Relaxed crystal structures

VMo (Pm-3m), relaxed in r2SCAN:
{"group": "Pm-3m", "cell": {"a": 3.057}, "sites": [["Mo", "1a", 0, 0, 0], ["V", "1b", 0.5, 0.5, 0.5]]}

VW (Pm-3m), relaxed in PBEsol:
{"group": "Pm-3m", "cell": {"a": 3.048}, "sites": [["W", "1a", 0, 0, 0], ["V", "1b", 0.5, 0.5, 0.5]]}

VMo (Pm-3m), relaxed in PBEsol:
{"group": "Pm-3m", "cell": {"a": 3.036}, "sites": [["Mo", "1a", 0, 0, 0], ["V", "1b", 0.5, 0.5, 0.5]]}

VW (Imma), relaxed in r2SCAN:
{"group": "Imma", "cell": {"a": 3.077, "b": 4.302, "c": 8.763}, "sites": [["V", "4e", 0, 0.25, 0.1244], ["W", "4e", 0, 0.25, 0.6247]]}

VW (Cmmm), relaxed in r2SCAN:
{"group": "Cmmm", "cell": {"a": 3.08, "b": 13.079, "c": 4.313}, "sites": [["V", "2a", 0, 0, 0], ["V", "4j", 0, 0.1656, 0.5], ["W", "2c", 0.5, 0, 0.5], ["W", "4i", 0, 0.3336, 0]]}

VW (Fd-3m), relaxed in r2SCAN:
{"group": "Fd-3m", "origin": 1, "cell": {"a": 6.155}, "sites": [["V", "8a", 0, 0, 0], ["W", "8b", 0.5, 0.5, 0.5]]}
